Relaxed structures from a DFT study of these cases:
- Mo in place of one Ti atom 0.2 Å below the TiN(100) surface
- Mo in place of one Ti atom 2.2 Å below the TiN(100) surface
- Mo in place of one Ti atom 4.2 Å below the TiN(100) surface

They can include metastable forms, forms that only their symmetry keeps from distorting, and reference structures, such as a clean host or a free molecule. Many lattices were held, and may come from another functional. Learned potentials proposed many of the starting structures, and made any amorphous part.

A slab (1 Mo, 48 N and 47 Ti atoms), relaxed in rev-vdW-DF2 with the first 32 atoms held:
96
Lattice="8.4645 0 0 0 8.4645 0 0 0 24.1" pbc="T T F"
N 0 0 5.5
Ti 2.116 0 5.5
N 4.232 0 5.5
Ti 6.348 0 5.5
Ti 0 2.116 5.5
N 2.116 2.116 5.5
Ti 4.232 2.116 5.5
N 6.348 2.116 5.5
N 0 4.232 5.5
Ti 2.116 4.232 5.5
N 4.232 4.232 5.5
Ti 6.348 4.232 5.5
Ti 0 6.348 5.5
N 2.116 6.348 5.5
Ti 4.232 6.348 5.5
N 6.348 6.348 5.5
Ti 0 0 7.616
N 2.116 0 7.616
Ti 4.232 0 7.616
N 6.348 0 7.616
N 0 2.116 7.616
Ti 2.116 2.116 7.616
N 4.232 2.116 7.616
Ti 6.348 2.116 7.616
Ti 0 4.232 7.616
N 2.116 4.232 7.616
Ti 4.232 4.232 7.616
N 6.348 4.232 7.616
N 0 6.348 7.616
Ti 2.116 6.348 7.616
N 4.232 6.348 7.616
Ti 6.348 6.348 7.616
N 0 0 9.735
Ti 2.116 0.002 9.727
N 4.232 0 9.735
Ti 6.348 0.012 9.711
Ti 0.002 2.116 9.727
N 2.116 2.116 9.735
Ti 4.23 2.116 9.727
N 6.348 2.116 9.736
N 0 4.232 9.735
Ti 2.116 4.23 9.727
N 4.232 4.232 9.735
Ti 6.348 4.221 9.711
Ti 0.012 6.348 9.711
N 2.116 6.348 9.736
Ti 4.22 6.348 9.711
N 6.348 6.348 9.747
N 2.116 0 11.814
N 6.348 0.002 11.814
N 0 2.116 11.814
N 4.231 2.116 11.814
N 2.116 4.231 11.814
N 6.348 4.23 11.814
N 0.002 6.348 11.814
N 4.23 6.348 11.814
Ti 6.348 6.348 11.84
Ti 2.116 2.116 11.856
Ti 6.348 2.116 11.853
Ti 4.235 4.235 11.861
Ti 8.461 4.235 11.861
Ti 2.116 6.348 11.853
Ti 4.235 8.461 11.861
Ti 8.461 8.461 11.861
Ti 2.116 0.004 13.912
Ti 0.004 2.116 13.912
Ti 4.228 2.116 13.912
Ti 2.116 4.228 13.912
Ti 6.348 4.236 13.929
Ti 4.237 6.348 13.929
N 6.348 6.348 13.871
Ti 8.46 6.348 13.929
Ti 6.348 8.46 13.929
N 2.116 2.116 13.966
N 6.348 2.116 13.963
N 4.235 4.236 13.967
N 8.461 4.236 13.967
N 2.116 6.348 13.963
N 4.236 8.461 13.967
N 8.461 8.461 13.967
Ti 2.116 2.116 15.935
Ti 6.348 2.116 15.943
Ti 4.244 4.245 15.943
Ti 8.452 4.245 15.943
Ti 2.116 6.348 15.943
Mo 6.348 6.348 15.878
Ti 4.245 8.452 15.943
Ti 8.452 8.452 15.943
N 2.116 0.007 16.103
N 6.348 0.036 16.142
N 0.007 2.116 16.103
N 4.225 2.116 16.103
N 2.116 4.225 16.103
N 6.348 4.196 16.142
N 0.036 6.348 16.142
N 4.196 6.348 16.142

A slab (1 Mo, 48 N and 47 Ti atoms), relaxed in rev-vdW-DF2 with the first 32 atoms held:
96
Lattice="8.4645 0 0 0 8.4645 0 0 0 24.1" pbc="T T F"
N 0 0 5.5
Ti 2.116 0 5.5
N 4.232 0 5.5
Ti 6.348 0 5.5
Ti 0 2.116 5.5
N 2.116 2.116 5.5
Ti 4.232 2.116 5.5
N 6.348 2.116 5.5
N 0 4.232 5.5
Ti 2.116 4.232 5.5
N 4.232 4.232 5.5
Ti 6.348 4.232 5.5
Ti 0 6.348 5.5
N 2.116 6.348 5.5
Ti 4.232 6.348 5.5
N 6.348 6.348 5.5
Ti 0 0 7.616
N 2.116 0 7.616
Ti 4.232 0 7.616
N 6.348 0 7.616
N 0 2.116 7.616
Ti 2.116 2.116 7.616
N 4.232 2.116 7.616
Ti 6.348 2.116 7.616
Ti 0 4.232 7.616
N 2.116 4.232 7.616
Ti 4.232 4.232 7.616
N 6.348 4.232 7.616
N 0 6.348 7.616
Ti 2.116 6.348 7.616
N 4.232 6.348 7.616
Ti 6.348 6.348 7.616
N 0 0.001 9.736
Ti 2.116 -0.001 9.726
N 4.232 0.002 9.739
Ti 6.349 -0.001 9.726
Ti 0 2.116 9.72
N 2.118 2.116 9.739
Ti 4.232 2.116 9.686
N 6.347 2.116 9.739
N 0 4.231 9.736
Ti 2.115 4.233 9.726
N 4.232 4.231 9.739
Ti 6.349 4.233 9.726
Ti 0 6.348 9.724
N 2.117 6.348 9.736
Ti 4.232 6.349 9.72
N 6.347 6.348 9.736
N 2.119 0.003 11.816
N 6.346 0.003 11.816
N 0 2.116 11.811
N 4.232 2.116 11.793
N 2.119 4.23 11.816
N 6.346 4.23 11.815
N 0 6.348 11.814
N 4.232 6.348 11.811
Ti 0 0.008 11.867
Ti 2.11 2.116 11.858
Ti 6.354 2.116 11.858
Ti 0 4.224 11.867
Ti 4.232 4.237 11.858
Ti 2.124 6.348 11.867
Ti 6.34 6.348 11.867
Ti 4.232 8.459 11.858
Ti 2.12 0.004 13.911
Ti 6.345 0.005 13.911
Ti 0.001 2.116 13.908
Ti 2.122 4.228 13.911
Ti 6.343 4.227 13.911
Ti 0 6.349 13.908
Ti 4.232 6.349 13.908
N 2.08 2.116 13.971
Mo 4.234 2.118 13.979
N 6.387 2.116 13.971
N 0 4.234 13.969
N 4.232 4.271 13.971
N 2.115 6.348 13.969
N 6.35 6.348 13.969
N 4.232 8.428 13.971
N 0 8.463 13.969
Ti 0 0.001 15.94
Ti 4.232 0.012 15.948
Ti 2.128 2.116 15.948
Ti 6.337 2.116 15.948
Ti 0 4.231 15.94
Ti 4.232 4.22 15.948
Ti 2.117 6.349 15.94
Ti 6.347 6.349 15.94
N 2.119 0.002 16.101
N 6.346 0.002 16.101
N 0 2.116 16.114
N 2.119 4.23 16.101
N 6.346 4.23 16.101
N 0 6.348 16.112
N 4.232 6.349 16.114
N 4.232 2.116 16.234

A slab (1 Mo, 48 N and 47 Ti atoms), relaxed in rev-vdW-DF2 with the first 32 atoms held:
96
Lattice="8.4645 0 0 0 8.4645 0 0 0 24.1" pbc="T T F"
N 0 0 5.5
Ti 2.116 0 5.5
N 4.232 0 5.5
Ti 6.348 0 5.5
Ti 0 2.116 5.5
N 2.116 2.116 5.5
Ti 4.232 2.116 5.5
N 6.348 2.116 5.5
N 0 4.232 5.5
Ti 2.116 4.232 5.5
N 4.232 4.232 5.5
Ti 6.348 4.232 5.5
Ti 0 6.348 5.5
N 2.116 6.348 5.5
Ti 4.232 6.348 5.5
N 6.348 6.348 5.5
Ti 0 0 7.616
N 2.116 0 7.616
Ti 4.232 0 7.616
N 6.348 0 7.616
N 0 2.116 7.616
Ti 2.116 2.116 7.616
N 4.232 2.116 7.616
Ti 6.348 2.116 7.616
Ti 0 4.232 7.616
N 2.116 4.232 7.616
Ti 4.232 4.232 7.616
N 6.348 4.232 7.616
N 0 6.348 7.616
Ti 2.116 6.348 7.616
N 4.232 6.348 7.616
Ti 6.348 6.348 7.616
N 0 -0.001 9.738
Ti 2.116 0.009 9.717
Ti 6.348 -0.001 9.725
Ti 0 2.116 9.724
N 2.116 2.116 9.734
Ti 4.232 2.116 9.725
N 6.348 2.116 9.736
N 0 4.233 9.738
Ti 2.116 4.224 9.717
N 4.231 4.233 9.738
Ti 6.348 4.233 9.725
N 2.116 6.349 9.73
Ti 4.241 6.348 9.717
N 6.348 6.348 9.734
Ti 8.456 6.348 9.716
N 4.231 8.464 9.738
N 2.117 0.036 11.811
N 6.348 0.001 11.813
N 4.233 2.116 11.813
N 8.462 2.116 11.813
N 2.116 4.194 11.811
N 6.349 4.23 11.813
N 4.268 6.348 11.811
N 8.426 6.348 11.811
Ti 2.116 2.115 11.859
Ti 6.348 2.116 11.862
Ti 0.004 4.236 11.865
Ti 4.228 4.236 11.865
Mo 2.115 6.348 11.894
Ti 6.348 6.348 11.859
Ti 0.004 8.46 11.865
Ti 4.228 8.46 11.865
Ti 2.115 0.002 13.902
Ti 0.008 2.116 13.91
Ti 4.224 2.116 13.91
Ti 2.115 4.23 13.902
Ti 6.348 4.241 13.91
Ti 4.234 6.348 13.902
Ti 8.463 6.348 13.902
Ti 6.348 8.456 13.91
N 2.116 2.116 13.975
N 6.348 2.116 13.97
N 0.001 4.234 13.966
N 4.23 4.234 13.965
N 6.348 6.348 13.975
N 0.002 8.462 13.965
N 4.229 8.462 13.965
N 2.116 6.348 14.051
Ti 4.236 0.003 15.942
Ti 8.46 0.003 15.942
Ti 2.116 2.116 15.947
Ti 6.348 2.116 15.94
Ti 4.236 4.228 15.942
Ti 8.46 4.228 15.942
Ti 6.348 6.348 15.947
Ti 2.116 6.348 15.967
N 2.116 0.004 16.114
N 6.348 0 16.113
N 4.232 2.116 16.113
N 8.464 2.116 16.113
N 2.116 4.228 16.114
N 6.348 4.231 16.113
N 4.236 6.348 16.114
N 8.46 6.348 16.114
